Relaxed point defects in SnHf7O16 (P1)

Each is one defect in a periodic cell, named by the atoms that it adds and removes. Nearby atoms may have rearranged, and its site needn't be the most stable one. Unless it was free, the lattice is the bulk crystal's, which may come from another functional.

One O vacancy (Hf28O63Sn4), loosely relaxed in r2SCAN:
95
Lattice="1.6529 -0.0221 -10.5539 -9.4276 -0.0761 -5.3203 0.8921 10.2754 -5.2445" pbc="T T T"
O -4.957 9.079 -18.619
O -2.592 8.636 -17.716
Hf -6.08 7.405 -17.364
Hf -3.775 10.055 -16.903
O -7.302 5.938 -16.672
O -5.406 3.704 -15.998
O -5.358 8.853 -15.978
O -0.254 8.885 -15.974
O -4.984 6.331 -15.595
O -3.062 4.146 -15.069
O -3.03 9.328 -15.084
O 2.035 9.3 -15.091
Sn -6.604 0.041 -14.855
Sn -6.567 5.182 -14.849
Hf -1.384 5.285 -14.734
Hf -4.291 2.712 -14.27
Hf 0.889 7.834 -14.293
Hf -4.257 7.864 -14.269
O -7.662 1.554 -13.992
O -7.622 6.69 -13.975
O -2.558 6.751 -13.955
O -5.812 3.951 -13.362
O -0.708 3.818 -13.348
O -0.667 8.964 -13.34
O -5.79 9.087 -13.337
O -0.224 6.336 -13.067
O -5.271 1.358 -12.886
O -5.233 6.508 -12.881
O 1.637 3.449 -12.472
O -3.426 8.638 -12.453
O 1.673 8.592 -12.456
O -3.477 3.448 -12.418
Hf -6.948 2.268 -12.101
Hf -1.846 2.271 -12.067
Hf -6.907 7.412 -12.089
Hf -1.777 7.468 -12.099
Hf 0.411 4.865 -11.696
Hf 0.453 10.016 -11.68
Hf -4.659 4.913 -11.649
Hf -4.629 10.054 -11.634
O -8.166 0.809 -11.405
O -8.126 5.947 -11.391
O -2.967 6.026 -11.307
O -6.231 3.716 -10.725
O -1.126 3.768 -10.71
O -6.2 8.861 -10.704
O -1.09 8.915 -10.698
O -0.73 1.267 -10.454
O -0.625 6.404 -10.423
O -5.852 1.201 -10.333
O -5.813 6.346 -10.32
O -3.9 4.193 -9.791
O 1.185 4.151 -9.836
O -3.856 9.306 -9.795
O 1.224 9.295 -9.82
Sn -7.426 0.055 -9.577
Sn -7.393 5.193 -9.564
Hf -2.262 0.162 -9.496
Hf -2.212 5.304 -9.462
Hf -5.105 2.724 -9.017
Hf 0.019 2.709 -9.029
Hf 0.067 7.843 -9.02
Hf -5.083 7.874 -8.987
O -8.492 1.557 -8.708
O -3.41 1.612 -8.697
O -8.447 6.707 -8.7
O -3.386 6.76 -8.668
O -1.531 3.838 -8.071
O -6.642 3.954 -8.085
O -1.488 8.971 -8.06
O -1.069 1.214 -7.8
O -1.045 6.35 -7.789
O -6.105 1.363 -7.627
O -6.065 6.508 -7.604
O -4.294 3.48 -7.175
O 0.809 3.461 -7.201
O 0.844 8.601 -7.177
Hf -7.772 2.279 -6.828
Hf -2.638 2.328 -6.828
Hf -2.605 7.468 -6.815
Hf -5.484 4.913 -6.375
Hf -0.406 4.883 -6.414
Hf -0.381 10.016 -6.406
O -9.001 0.823 -6.123
O -3.841 0.908 -6.021
O -3.797 6.03 -6.024
O -1.947 3.776 -5.435
O -1.493 1.265 -5.151
O -6.675 1.214 -5.056
O -1.451 6.404 -5.142
O 0.364 4.156 -4.559
Hf -3.075 0.162 -4.19
Hf -0.806 2.715 -3.749
O -4.274 1.58 -3.349
O -1.916 1.217 -2.517

One O vacancy (Hf28O63Sn4, charge +2), loosely relaxed in HSE06:
95
Lattice="1.6529 -0.0221 -10.5539 -9.4276 -0.0761 -5.3203 0.8921 10.2754 -5.2445" pbc="T T T"
O -4.917 8.993 -18.613
O -2.593 8.601 -17.696
Hf -6.094 7.372 -17.345
Hf -3.834 9.981 -16.914
O -7.322 5.906 -16.65
O -5.403 3.704 -15.98
O -5.382 8.844 -15.988
O -0.189 8.92 -15.953
O -5.021 6.316 -15.585
O -3.063 4.156 -15.066
O -3.051 9.286 -15.103
O 2.074 9.431 -14.968
Sn -6.425 -0.043 -14.872
Sn -6.612 5.157 -14.84
Hf -1.37 5.302 -14.744
Hf -4.3 2.75 -14.319
Hf -4.26 7.832 -14.258
Hf 0.909 7.865 -14.269
O -7.646 6.669 -13.956
O -2.549 6.737 -13.946
O -5.771 9.086 -13.36
O -0.709 3.817 -13.348
O -5.868 3.942 -13.341
O -0.665 8.99 -13.332
O -5.769 1.266 -13.174
O -0.208 6.347 -13.082
O -5.239 6.504 -12.871
O -3.571 3.411 -12.45
O -3.411 8.623 -12.467
O 1.662 8.569 -12.43
Hf -1.868 2.298 -12.14
Hf -6.912 7.395 -12.096
Hf -1.763 7.477 -12.108
Hf -6.951 2.39 -11.957
Hf 0.416 4.861 -11.715
Hf -4.592 10.049 -11.668
Hf 0.458 10.025 -11.669
Hf -4.649 4.938 -11.633
O -8.165 0.847 -11.44
O -8.109 5.912 -11.388
O -3.093 0.886 -11.337
O -2.974 6.048 -11.303
O -6.198 3.744 -10.667
O -1.175 3.797 -10.721
O -6.179 8.853 -10.723
O -1.078 8.915 -10.686
O -0.747 1.294 -10.45
O -5.848 1.229 -10.373
O -0.619 6.405 -10.422
O -5.822 6.342 -10.309
O 1.196 4.018 -9.875
O -3.884 4.201 -9.792
O -3.862 9.297 -9.798
O 1.24 9.297 -9.831
Sn -7.42 0.05 -9.585
Hf -2.284 0.141 -9.494
Sn -7.389 5.208 -9.522
Hf -2.234 5.366 -9.475
Hf -0.222 2.809 -9.103
Hf -5.084 2.739 -8.973
Hf -5.048 7.837 -8.972
Hf 0.067 7.866 -9.009
O -3.395 1.615 -8.675
O -8.458 6.704 -8.695
O -8.52 1.48 -8.647
O -3.366 6.77 -8.635
O -6.646 3.944 -8.065
O -1.572 3.885 -8.081
O -1.474 8.981 -8.039
O -1.046 1.244 -7.826
O -1.025 6.36 -7.781
O -6.107 1.362 -7.653
O -6.082 6.475 -7.6
O 0.812 3.35 -7.342
O -4.293 3.473 -7.153
O 0.872 8.657 -7.136
Hf -7.754 2.301 -6.83
Hf -2.646 2.314 -6.801
Hf -2.57 7.48 -6.798
Hf -5.475 4.927 -6.357
Hf -0.381 4.882 -6.415
Hf -0.339 10.076 -6.35
O -3.813 0.877 -6.039
O -3.781 6.036 -6.014
O -9.034 0.987 -5.87
O -1.905 3.779 -5.437
O -1.499 1.26 -5.152
O -6.603 1.203 -5.112
O -1.42 6.406 -5.148
O 0.454 4.069 -4.635
Hf -3.081 0.143 -4.191
Hf -0.79 2.706 -3.754
O -4.305 1.591 -3.398
O -1.928 1.221 -2.508
O 0.005 3.495 -1.972

One O vacancy (Hf28O63Sn4, charge +1, atomic moments summing to 0.7 μB), loosely relaxed in HSE06:
95
Lattice="1.6529 -0.0221 -10.5539 -9.4276 -0.0761 -5.3203 0.8921 10.2754 -5.2445" pbc="T T T"
O -4.943 9.024 -18.574
O -2.605 8.611 -17.699
Hf -6.089 7.395 -17.346
Hf -3.822 10.021 -16.907
O -7.327 5.926 -16.643
O -5.41 3.714 -15.985
O -5.38 8.855 -15.961
O -0.266 8.909 -15.977
O -5.014 6.33 -15.585
O -3.068 4.162 -15.068
O -3.053 9.311 -15.067
O 2.034 9.271 -15.113
Sn -6.598 0.031 -14.82
Sn -6.595 5.16 -14.843
Hf -1.386 5.295 -14.742
Hf -4.299 2.727 -14.291
Hf 0.888 7.83 -14.29
Hf -4.263 7.855 -14.248
O -7.641 6.655 -13.958
O -2.557 6.751 -13.948
O -0.7 3.818 -13.355
O -5.864 3.927 -13.346
O -0.662 8.981 -13.336
O -5.796 9.08 -13.331
O -0.23 6.335 -13.073
O -5.406 1.36 -12.919
O -5.25 6.496 -12.87
O -3.504 3.468 -12.453
O 1.668 8.58 -12.463
O -3.439 8.62 -12.436
Hf -1.845 2.306 -12.138
Hf -6.911 7.414 -12.081
Hf -1.776 7.48 -12.104
Hf -6.891 2.357 -11.97
Hf 0.421 4.863 -11.711
Hf 0.473 10.022 -11.684
Hf -4.644 4.934 -11.634
Hf -4.638 10.053 -11.624
O -8.124 0.82 -11.472
O -8.115 5.923 -11.386
O -3.039 0.886 -11.323
O -2.975 6.047 -11.295
O -6.203 3.74 -10.676
O -1.153 3.787 -10.716
O -6.215 8.873 -10.679
O -1.071 8.915 -10.698
O -0.692 1.277 -10.445
O -0.626 6.398 -10.422
O -5.856 1.226 -10.316
O -5.828 6.353 -10.309
O 1.218 4.017 -9.878
O -3.892 4.198 -9.786
O -3.867 9.313 -9.782
O 1.242 9.298 -9.842
Sn -7.421 0.049 -9.575
Hf -2.267 0.14 -9.496
Sn -7.392 5.211 -9.526
Hf -2.237 5.358 -9.465
Hf -0.171 2.791 -9.09
Hf -5.09 2.736 -8.964
Hf -5.088 7.878 -8.967
Hf 0.076 7.853 -9.021
O -8.498 1.525 -8.704
O -3.393 1.623 -8.674
O -8.472 6.683 -8.677
O -3.392 6.774 -8.652
O -6.642 3.949 -8.07
O -1.554 3.867 -8.082
O -1.48 8.972 -8.06
O -1.047 1.233 -7.829
O -1.044 6.349 -7.789
O -6.117 1.355 -7.63
O -6.094 6.482 -7.604
O 0.833 3.359 -7.322
O 0.858 8.617 -7.19
O -4.297 3.473 -7.146
Hf -7.771 2.286 -6.827
Hf -2.649 2.308 -6.808
Hf -2.601 7.474 -6.811
Hf -5.49 4.924 -6.354
Hf -0.373 4.871 -6.424
Hf -0.364 10.028 -6.401
O -9.04 0.89 -6.071
O -3.828 0.879 -6.036
O -3.797 6.033 -6.017
O -1.911 3.776 -5.444
O -1.489 1.262 -5.171
O -1.438 6.396 -5.154
O -6.653 1.229 -5.081
O 0.431 4.1 -4.625
Hf -3.074 0.155 -4.202
Hf -0.789 2.711 -3.764
O -4.276 1.611 -3.407
O -1.929 1.216 -2.539
O 0 3.497 -1.972

One O vacancy (Hf28O63Sn4), relaxed in HSE06:
95
Lattice="1.6529 -0.0221 -10.5539 -9.4276 -0.0761 -5.3203 0.8921 10.2754 -5.2445" pbc="T T T"
O -4.962 9.081 -18.592
O -2.606 8.624 -17.72
Hf -6.083 7.412 -17.36
Hf -3.813 10.025 -16.913
O -7.324 5.942 -16.646
O -5.407 3.721 -15.998
O -5.375 8.854 -15.966
O -0.274 8.901 -15.987
O -5.004 6.334 -15.589
O 2.062 9.221 -15.152
O -3.066 4.16 -15.084
O -3.041 9.303 -15.07
Sn -6.579 5.166 -14.848
Hf -1.391 5.292 -14.746
Sn -6.888 0.313 -14.593
Hf -4.294 2.709 -14.295
Hf 0.895 7.828 -14.31
Hf -4.262 7.865 -14.247
O -7.64 6.645 -13.966
O -2.561 6.747 -13.947
O -0.69 3.821 -13.359
O -5.851 3.92 -13.36
O -0.657 8.973 -13.342
O -5.797 9.081 -13.347
O -0.235 6.335 -13.071
O -5.247 6.487 -12.875
O -5.268 1.419 -12.815
O -3.463 3.496 -12.464
O 1.677 8.601 -12.487
O -3.44 8.629 -12.437
Hf -1.832 2.307 -12.133
Hf -6.897 7.415 -12.064
Hf -1.789 7.478 -12.106
Hf -6.892 2.322 -12.008
Hf 0.426 4.866 -11.711
Hf 0.468 10.017 -11.688
Hf -4.647 4.918 -11.642
Hf -4.68 10.04 -11.582
O -8.129 0.816 -11.448
O -8.129 5.928 -11.384
O -3.006 0.88 -11.314
O -2.979 6.042 -11.294
O -6.211 3.713 -10.698
O -1.131 3.774 -10.712
O -6.123 8.787 -10.731
O -1.069 8.911 -10.708
O -0.662 1.26 -10.429
O -0.632 6.39 -10.422
O -5.864 1.208 -10.298
O -5.83 6.309 -10.3
O 1.23 4.034 -9.879
O 1.244 9.282 -9.854
O -3.89 4.174 -9.797
O -3.846 9.323 -9.768
Sn -7.427 0.045 -9.571
Hf -2.255 0.14 -9.495
Sn -7.399 5.2 -9.538
Hf -2.247 5.351 -9.462
Hf -0.117 2.771 -9.076
Hf -5.103 2.725 -8.967
Hf 0.082 7.838 -9.026
Hf -5.135 7.921 -9.001
O -8.499 1.525 -8.703
O -3.404 1.61 -8.672
O -8.48 6.664 -8.672
O -3.411 6.775 -8.669
O -1.541 3.855 -8.087
O -6.636 3.956 -8.08
O -1.471 8.966 -8.07
O -1.06 1.226 -7.82
O -1.057 6.344 -7.795
O -6.121 1.357 -7.604
O -6.093 6.507 -7.605
O 0.833 3.384 -7.302
O -4.294 3.481 -7.16
O 0.866 8.6 -7.215
Hf -7.779 2.26 -6.803
Hf -2.658 2.303 -6.812
Hf -2.621 7.477 -6.834
Hf -5.494 4.928 -6.367
Hf -0.383 4.87 -6.427
Hf -0.343 10.005 -6.409
O -9.048 0.868 -6.11
O -3.837 0.889 -6.023
O -3.802 6.038 -6.021
O -1.92 3.771 -5.447
O -1.48 1.259 -5.171
O -1.446 6.39 -5.155
O -6.706 1.224 -5.039
O 0.419 4.1 -4.622
Hf -3.069 0.16 -4.202
Hf -0.786 2.707 -3.759
O -4.257 1.62 -3.407
O -1.923 1.213 -2.539
O 0.005 3.499 -1.968
